Relaxed structures: Ga2Al

In Ga2Al, one Ga atom in 36 was replaced by Ge, Cd or In. All runs used one cell of 54 atoms, in which the atoms and the lattice relaxed.

Ga2Al (P4/mmm), relaxed in r2SCAN:
{"group": "P4/mmm", "cell": {"a": 2.89, "c": 6.354}, "sites": [["Al", "1c", 0.5, 0.5, 0], ["Ga", "2g", 0, 0, 0.2983]]}

Ga2Al (P4/mmm), relaxed in PBEsol:
{"group": "P4/mmm", "cell": {"a": 2.864, "c": 6.465}, "sites": [["Al", "1c", 0.5, 0.5, 0], ["Ga", "2g", 0, 0, 0.3018]]}

Ga2Al (P4/mmm), relaxed in r2SCAN+rVV10:
{"group": "P4/mmm", "cell": {"a": 2.871, "c": 6.356}, "sites": [["Al", "1c", 0.5, 0.5, 0], ["Ga", "2g", 0, 0, 0.2991]]}

Ga2Al (P4/mmm), relaxed in HSE06:
{"group": "P4/mmm", "cell": {"a": 2.895, "c": 6.495}, "sites": [["Al", "1c", 0.5, 0.5, 0], ["Ga", "2g", 0, 0, 0.3007]]}

Ge substituting for Ga in Ga2Al (P4/mmm), 1 in 36, relaxed in r2SCAN:
{"group": "I4mm", "cell": {"a": 12.273, "c": 12.681}, "sites": [["Al", "4b", 0, 0.5, 0.0003], ["Al", "8d", 0, 0.1668, 0.4996], ["Al", "8d", 0, 0.1677, 0], ["Al", "16e", 0.1665, 0.3332, 0.5003], ["Ga", "2a", 0, 0, 0.1489], ["Ga", "2a", 0, 0, 0.3509], ["Ga", "2a", 0, 0, 0.6498], ["Ga", "8c", 0.1661, 0.1661, 0.6486], ["Ga", "8c", 0.1663, 0.1663, 0.35], ["Ga", "8c", 0.1663, 0.1663, 0.1482], ["Ga", "8c", 0.1679, 0.1679, 0.8498], ["Ga", "8d", 0, 0.3333, 0.8511], ["Ga", "8d", 0, 0.3333, 0.3513], ["Ga", "8d", 0, 0.3334, 0.1498], ["Ga", "8d", 0, 0.3335, 0.6495], ["Ge", "2a", 0, 0, 0.8559]]}

Ge substituting for Ga in Ga2Al (P4/mmm), 1 in 36, relaxed in PBEsol:
{"group": "I4mm", "cell": {"a": 12.13, "c": 12.959}, "sites": [["Al", "4b", 0, 0.5, 0.0004], ["Al", "8d", 0, 0.1669, 0.4989], ["Al", "8d", 0, 0.1676, 0.0009], ["Al", "16e", 0.1666, 0.3333, 0.5002], ["Ga", "2a", 0, 0, 0.1504], ["Ga", "2a", 0, 0, 0.3482], ["Ga", "2a", 0, 0, 0.6526], ["Ga", "8c", 0.1657, 0.1657, 0.6499], ["Ga", "8c", 0.1667, 0.1667, 0.1504], ["Ga", "8c", 0.1667, 0.1667, 0.3482], ["Ga", "8c", 0.1672, 0.1672, 0.8479], ["Ga", "8d", 0, 0.3327, 0.8495], ["Ga", "8d", 0, 0.3333, 0.6516], ["Ga", "8d", 0, 0.334, 0.3494], ["Ga", "8d", 0, 0.3342, 0.1514], ["Ge", "2a", 0, 0, 0.8543]]}

Ge substituting for Ga in Ga2Al (P4/mmm), 1 in 36, relaxed in r2SCAN+rVV10:
{"group": "I4mm", "cell": {"a": 12.204, "c": 12.678}, "sites": [["Al", "4b", 0, 0.5, 0.5], ["Al", "8d", 0, 0.167, 0.4997], ["Al", "8d", 0, 0.1677, 0.0001], ["Al", "16e", 0.1664, 0.3333, 0.5003], ["Ga", "2a", 0, 0, 0.1491], ["Ga", "2a", 0, 0, 0.3504], ["Ga", "2a", 0, 0, 0.6502], ["Ga", "8c", 0.1662, 0.1662, 0.6491], ["Ga", "8c", 0.1664, 0.1664, 0.3498], ["Ga", "8c", 0.1664, 0.1664, 0.1487], ["Ga", "8c", 0.1679, 0.1679, 0.8495], ["Ga", "8d", 0, 0.3332, 0.8507], ["Ga", "8d", 0, 0.3333, 0.3506], ["Ga", "8d", 0, 0.3336, 0.1499], ["Ga", "8d", 0, 0.3337, 0.65], ["Ge", "2a", 0, 0, 0.8552]]}

Ge substituting for Ga in Ga2Al (P4/mmm), 1 in 36, relaxed in HSE06:
{"group": "I4mm", "cell": {"a": 12.326, "c": 12.906}, "sites": [["Al", "4b", 0, 0.5, 0.0002], ["Al", "8d", 0, 0.167, 0.4998], ["Al", "8d", 0, 0.1679, 0.0003], ["Al", "16e", 0.1665, 0.3333, 0.5001], ["Ga", "2a", 0, 0, 0.1498], ["Ga", "2a", 0, 0, 0.3506], ["Ga", "2a", 0, 0, 0.6532], ["Ga", "8c", 0.1661, 0.1661, 0.6489], ["Ga", "8c", 0.1662, 0.1662, 0.3491], ["Ga", "8c", 0.1663, 0.1663, 0.1487], ["Ga", "8c", 0.1675, 0.1675, 0.8487], ["Ga", "8d", 0, 0.3332, 0.8504], ["Ga", "8d", 0, 0.3335, 0.3505], ["Ga", "8d", 0, 0.3337, 0.6503], ["Ga", "8d", 0, 0.3339, 0.1504], ["Ge", "2a", 0, 0, 0.8571]]}

Cd substituting for Ga in Ga2Al (P4/mmm), 1 in 36, relaxed in r2SCAN:
{"group": "I4mm", "cell": {"a": 12.258, "c": 12.771}, "sites": [["Al", "4b", 0, 0.5, 0.0027], ["Al", "8d", 0, 0.1685, 0.4954], ["Al", "8d", 0, 0.1685, 0.0018], ["Al", "16e", 0.166, 0.333, 0.5015], ["Cd", "2a", 0, 0, 0.8375], ["Ga", "2a", 0, 0, 0.1474], ["Ga", "2a", 0, 0, 0.3468], ["Ga", "2a", 0, 0, 0.632], ["Ga", "8c", 0.1653, 0.1653, 0.6501], ["Ga", "8c", 0.1674, 0.1674, 0.3503], ["Ga", "8c", 0.1675, 0.1675, 0.1501], ["Ga", "8c", 0.1693, 0.1693, 0.8526], ["Ga", "8d", 0, 0.3314, 0.6508], ["Ga", "8d", 0, 0.3342, 0.8521], ["Ga", "8d", 0, 0.3342, 0.1505], ["Ga", "8d", 0, 0.336, 0.3508]]}

Cd substituting for Ga in Ga2Al (P4/mmm), 1 in 36, relaxed in PBEsol:
{"group": "I4mm", "cell": {"a": 11.961, "c": 13.37}, "sites": [["Al", "4b", 0, 0.5, 0.0013], ["Al", "8d", 0, 0.1673, 0.0001], ["Al", "8d", 0, 0.1686, 0.4971], ["Al", "16e", 0.1657, 0.3331, 0.5018], ["Cd", "2a", 0, 0, 0.8343], ["Ga", "2a", 0, 0, 0.1513], ["Ga", "2a", 0, 0, 0.3446], ["Ga", "2a", 0, 0, 0.6362], ["Ga", "8c", 0.166, 0.166, 0.3474], ["Ga", "8c", 0.1662, 0.1662, 0.1527], ["Ga", "8c", 0.1665, 0.1665, 0.6542], ["Ga", "8c", 0.1705, 0.1705, 0.8499], ["Ga", "8d", 0, 0.3322, 0.654], ["Ga", "8d", 0, 0.3342, 0.1527], ["Ga", "8d", 0, 0.3343, 0.849], ["Ga", "8d", 0, 0.3344, 0.347]]}

Cd substituting for Ga in Ga2Al (P4/mmm), 1 in 36, relaxed in r2SCAN+rVV10:
{"group": "I4mm", "cell": {"a": 12.193, "c": 12.763}, "sites": [["Al", "4b", 0, 0.5, 0.0027], ["Al", "8d", 0, 0.1684, 0.0015], ["Al", "8d", 0, 0.1684, 0.4954], ["Al", "16e", 0.1659, 0.3329, 0.5017], ["Cd", "2a", 0, 0, 0.8371], ["Ga", "2a", 0, 0, 0.1477], ["Ga", "2a", 0, 0, 0.3464], ["Ga", "2a", 0, 0, 0.6323], ["Ga", "8c", 0.1652, 0.1652, 0.6506], ["Ga", "8c", 0.1673, 0.1673, 0.35], ["Ga", "8c", 0.1675, 0.1675, 0.1505], ["Ga", "8c", 0.1694, 0.1694, 0.8523], ["Ga", "8d", 0, 0.3313, 0.6513], ["Ga", "8d", 0, 0.3341, 0.1507], ["Ga", "8d", 0, 0.3342, 0.8519], ["Ga", "8d", 0, 0.3359, 0.3503]]}

Cd substituting for Ga in Ga2Al (P4/mmm), 1 in 36, relaxed in HSE06:
{"group": "I4mm", "cell": {"a": 12.312, "c": 13.02}, "sites": [["Al", "4b", 0, 0.5, 0.0029], ["Al", "8d", 0, 0.1673, 0.0008], ["Al", "8d", 0, 0.1691, 0.4953], ["Al", "16e", 0.1657, 0.3328, 0.502], ["Cd", "2a", 0, 0, 0.8342], ["Ga", "2a", 0, 0, 0.1485], ["Ga", "2a", 0, 0, 0.3455], ["Ga", "2a", 0, 0, 0.6307], ["Ga", "8c", 0.1651, 0.1651, 0.6519], ["Ga", "8c", 0.1665, 0.1665, 0.3492], ["Ga", "8c", 0.1671, 0.1671, 0.1505], ["Ga", "8c", 0.1701, 0.1701, 0.8524], ["Ga", "8d", 0, 0.3316, 0.6522], ["Ga", "8d", 0, 0.3336, 0.8518], ["Ga", "8d", 0, 0.3336, 0.151], ["Ga", "8d", 0, 0.3363, 0.3497]]}

In substituting for Ga in Ga2Al (P4/mmm), 1 in 36, relaxed in r2SCAN:
{"group": "I4mm", "cell": {"a": 12.282, "c": 12.763}, "sites": [["Al", "4b", 0, 0.5, 0.0025], ["Al", "8d", 0, 0.1693, 0.0029], ["Al", "8d", 0, 0.1694, 0.4951], ["Al", "16e", 0.1658, 0.3333, 0.5017], ["Ga", "2a", 0, 0, 0.1465], ["Ga", "2a", 0, 0, 0.3466], ["Ga", "2a", 0, 0, 0.6281], ["Ga", "8c", 0.1659, 0.1659, 0.6497], ["Ga", "8c", 0.1671, 0.1671, 0.3507], ["Ga", "8c", 0.1676, 0.1676, 0.1503], ["Ga", "8c", 0.1705, 0.1705, 0.8527], ["Ga", "8d", 0, 0.3315, 0.6508], ["Ga", "8d", 0, 0.3334, 0.8522], ["Ga", "8d", 0, 0.3346, 0.1507], ["Ga", "8d", 0, 0.3365, 0.351], ["In", "2a", 0, 0, 0.836]]}

In substituting for Ga in Ga2Al (P4/mmm), 1 in 36, relaxed in PBEsol:
{"group": "I4mm", "cell": {"a": 11.961, "c": 13.412}, "sites": [["Al", "4b", 0, 0.5, 0.0018], ["Al", "8d", 0, 0.1672, 0.0015], ["Al", "8d", 0, 0.17, 0.495], ["Al", "16e", 0.1657, 0.3331, 0.5025], ["Ga", "2a", 0, 0, 0.1515], ["Ga", "2a", 0, 0, 0.3441], ["Ga", "2a", 0, 0, 0.6285], ["Ga", "8c", 0.1658, 0.1658, 0.6544], ["Ga", "8c", 0.166, 0.166, 0.3468], ["Ga", "8c", 0.1665, 0.1665, 0.1533], ["Ga", "8c", 0.1719, 0.1719, 0.8504], ["Ga", "8d", 0, 0.3317, 0.6549], ["Ga", "8d", 0, 0.3332, 0.8496], ["Ga", "8d", 0, 0.3342, 0.1531], ["Ga", "8d", 0, 0.3355, 0.3467], ["In", "2a", 0, 0, 0.8291]]}

In substituting for Ga in Ga2Al (P4/mmm), 1 in 36, relaxed in r2SCAN+rVV10:
{"group": "I4mm", "cell": {"a": 12.218, "c": 12.753}, "sites": [["Al", "4b", 0, 0.5, 0.0026], ["Al", "8d", 0, 0.1689, 0.0027], ["Al", "8d", 0, 0.1694, 0.495], ["Al", "16e", 0.1658, 0.3331, 0.5017], ["Ga", "2a", 0, 0, 0.1474], ["Ga", "2a", 0, 0, 0.3466], ["Ga", "2a", 0, 0, 0.6281], ["Ga", "8c", 0.1657, 0.1657, 0.65], ["Ga", "8c", 0.167, 0.167, 0.3503], ["Ga", "8c", 0.1675, 0.1675, 0.1507], ["Ga", "8c", 0.1705, 0.1705, 0.8523], ["Ga", "8d", 0, 0.3315, 0.6515], ["Ga", "8d", 0, 0.3336, 0.8523], ["Ga", "8d", 0, 0.3343, 0.1507], ["Ga", "8d", 0, 0.3363, 0.3503], ["In", "2a", 0, 0, 0.8353]]}

In substituting for Ga in Ga2Al (P4/mmm), 1 in 36, relaxed in HSE06:
{"group": "I4mm", "cell": {"a": 12.314, "c": 13.043}, "sites": [["Al", "4b", 0, 0.5, 0.0024], ["Al", "8d", 0, 0.1681, 0.002], ["Al", "8d", 0, 0.1697, 0.4952], ["Al", "16e", 0.1657, 0.333, 0.502], ["Ga", "2a", 0, 0, 0.1485], ["Ga", "2a", 0, 0, 0.3462], ["Ga", "2a", 0, 0, 0.6275], ["Ga", "8c", 0.1655, 0.1655, 0.6514], ["Ga", "8c", 0.1664, 0.1664, 0.3497], ["Ga", "8c", 0.1672, 0.1672, 0.1511], ["Ga", "8c", 0.1712, 0.1712, 0.8519], ["Ga", "8d", 0, 0.3317, 0.6523], ["Ga", "8d", 0, 0.333, 0.8518], ["Ga", "8d", 0, 0.3339, 0.151], ["Ga", "8d", 0, 0.3363, 0.3495], ["In", "2a", 0, 0, 0.8331]]}
